Relaxed structures from a DFT study of a recoiling O atom in HfO2; monoclinic baddeleyite structure, axes a < b < c, β = 99°, bonded to 3 Hf, 192-atom cell at 0 K, away from that neighbour, 33° from pointing at a bonded neighbour, 112° from the c axis, on a line that passes 1.0 Å from the O atom 2.3 Å ahead

They can include metastable forms, forms that only their symmetry keeps from distorting, and reference structures, such as a clean host or a free molecule. Many lattices were held, and may come from another functional. Learned potentials proposed many of the starting structures, and made any amorphous part.

A supercell after a recoil (64 Hf and 128 O atoms), relaxed in r2SCAN:
192
Lattice="8.4685 0 10.3744 6.806 -5.1587 -10.4056 10.183 10.3175 -0.0208" pbc="T T T"
Hf 10.612 -0.265 -9.36
Hf 15.722 4.883 -9.339
Hf 12.829 2.302 -8.914
Hf 7.602 -2.676 -8.807
O 9.458 -1.885 -8.745
O 14.527 3.424 -8.648
O 6.13 -3.926 -7.914
O 11.255 1.181 -7.943
O 11.711 -1.322 -7.722
O 16.857 3.881 -7.738
O 8.56 -3.67 -7.243
O 13.569 1.673 -7.031
Hf 10.19 -2.453 -6.774
Hf 15.299 2.762 -6.765
Hf 12.394 0.175 -6.32
Hf 17.471 5.319 -6.314
O 8.96 -1.007 -6.057
O 14.113 -0.894 -6.058
O 14.096 4.226 -6.039
O 19.173 4.225 -5.997
O 10.833 -3.871 -5.363
O 10.812 1.271 -5.35
O 15.929 1.303 -5.361
O 15.942 6.457 -5.347
O 6.188 -1.361 -5.08
O 11.318 -1.377 -5.137
O 11.34 3.784 -5.126
O 16.388 3.83 -5.097
O 13.264 6.199 -4.769
O 18.285 6.078 -4.502
O 8.049 0.818 -4.417
O 13.123 0.817 -4.432
Hf 9.764 -0.273 -4.157
Hf 14.857 -0.236 -4.175
Hf 19.931 4.912 -4.167
Hf 9.764 4.876 -4.129
Hf 14.754 4.97 -4.119
Hf 4.619 -0.311 -4.048
Hf 11.966 7.376 -3.792
Hf 6.855 -2.819 -3.67
Hf 11.982 -2.829 -3.727
Hf 6.858 2.312 -3.675
Hf 11.953 2.329 -3.705
Hf 17.036 2.353 -3.722
O 13.705 -1.752 -3.443
O 8.58 -1.728 -3.409
O 8.575 3.385 -3.433
O 13.644 3.428 -3.428
O 18.748 3.434 -3.435
O 3.343 -1.719 -3.232
O 10.439 -3.937 -2.756
O 10.38 1.198 -2.75
O 15.481 1.211 -2.758
O 5.268 1.202 -2.708
O 10.439 6.406 -2.744
O 15.554 6.383 -2.736
O 5.756 -1.302 -2.491
O 10.914 -1.297 -2.544
O 15.99 -1.285 -2.523
O 10.883 3.882 -2.518
O 15.955 3.863 -2.501
O 21.077 3.863 -2.547
O 13.045 6.152 -2.405
O 12.763 -3.495 -1.852
O 7.592 1.662 -1.799
O 12.699 1.658 -1.834
O 17.78 1.694 -1.826
O 17.844 6.795 -1.838
Hf 9.333 -2.411 -1.558
Hf 14.437 -2.384 -1.569
Hf 19.515 2.754 -1.57
Hf 9.335 2.772 -1.538
Hf 14.408 2.757 -1.535
Hf 14.087 7.724 -1.455
Hf 21.751 5.331 -1.16
Hf 6.434 0.136 -1.133
Hf 11.507 0.175 -1.137
Hf 16.625 0.192 -1.13
Hf 16.612 5.326 -1.128
Hf 11.66 5.415 -1.057
O 13.222 -0.922 -0.859
O 18.354 -0.864 -0.892
O 18.344 4.239 -0.853
O 23.462 4.257 -0.879
O 8.155 -0.912 -0.84
O 8.148 4.252 -0.842
O 3.082 -0.618 -0.669
O 13.224 4.155 -0.718
O 12.307 7.379 -0.553
O 20.137 1.278 -0.152
O 20.183 6.425 -0.184
O 15.403 -3.877 -0.05
O 4.887 1.288 -0.109
O 9.943 1.275 -0.148
O 15.038 1.286 -0.143
O 9.913 6.426 -0.146
O 15.02 6.353 -0.118
O 20.678 3.782 0.045
O 5.386 -1.458 0.118
O 10.458 -1.373 0.052
O 15.502 -1.329 0.074
O 5.364 3.779 0.094
O 10.454 3.759 0.076
O 15.582 3.756 0.101
O 10.452 9.02 0.065
O 22.55 6.05 0.664
O 7.139 0.753 0.817
O 12.224 0.8 0.763
O 17.338 0.77 0.789
O 7.181 5.959 0.792
O 17.387 5.955 0.753
Hf 8.892 -0.271 1.048
Hf 13.931 -0.216 1.028
Hf 8.948 4.929 1.048
Hf 19.09 4.865 1.007
Hf 4.054 -0.332 1.098
Hf 13.974 4.816 1.132
O 12.14 5.657 1.078
Hf 11.118 -2.845 1.429
Hf 11.258 7.479 1.355
Hf 6.057 2.332 1.492
Hf 11.083 2.323 1.488
Hf 16.187 2.3 1.494
Hf 16.221 7.398 1.492
O 7.756 3.388 1.748
O 17.907 3.37 1.741
O 7.741 -1.802 1.753
O 12.811 -1.718 1.777
O 12.88 3.227 1.785
O 12.841 8.728 1.809
O 9.57 6.393 2.44
O 19.73 6.354 2.394
O 4.476 1.173 2.461
O 9.524 1.2 2.457
O 14.625 1.163 2.486
O 14.627 6.349 2.479
O 20.208 3.827 2.624
O 10.045 -1.305 2.661
O 15.11 -1.314 2.702
O 15.131 3.829 2.713
O 10.052 3.866 2.685
O 15.207 8.98 2.695
O 22.065 6.757 3.191
O 11.82 1.639 3.427
O 16.937 1.646 3.382
O 6.754 1.698 3.398
O 16.957 6.786 3.369
O 11.869 6.901 3.369
Hf 18.647 2.739 3.631
Hf 18.661 7.887 3.606
Hf 13.493 -2.438 3.671
Hf 13.535 2.713 3.687
Hf 8.487 2.762 3.651
Hf 13.569 7.931 3.671
Hf 20.868 5.313 3.977
Hf 10.71 5.384 4.037
Hf 10.649 0.146 4.104
Hf 5.61 0.174 4.102
Hf 15.747 0.175 4.125
Hf 15.765 5.311 4.109
O 7.301 -0.925 4.344
O 12.415 4.286 4.326
O 17.484 4.23 4.359
O 12.301 -1.012 4.459
O 19.294 6.389 5.002
O 9.098 1.277 5.052
O 14.173 1.26 5.093
O 14.211 6.452 5.069
O 9.582 -1.415 5.249
O 9.614 3.793 5.276
O 14.694 3.781 5.298
O 14.701 8.961 5.273
O 6.329 0.812 5.973
O 11.364 0.775 6.034
O 11.421 6.006 5.964
O 16.525 5.975 5.981
Hf 8.031 -0.286 6.223
Hf 13.118 4.907 6.246
Hf 10.24 2.331 6.681
Hf 15.338 7.478 6.68
O 11.966 3.373 6.93
O 17.046 8.548 6.933
O 8.651 1.2 7.644
O 13.765 6.364 7.652
O 19.343 9.008 7.797
O 14.256 3.858 7.878
O 10.928 1.724 8.636
O 16.071 6.839 8.571
Hf 12.687 2.741 8.846
Hf 17.805 7.878 8.831
Hf 9.786 0.081 9.135
Hf 14.914 5.32 9.279
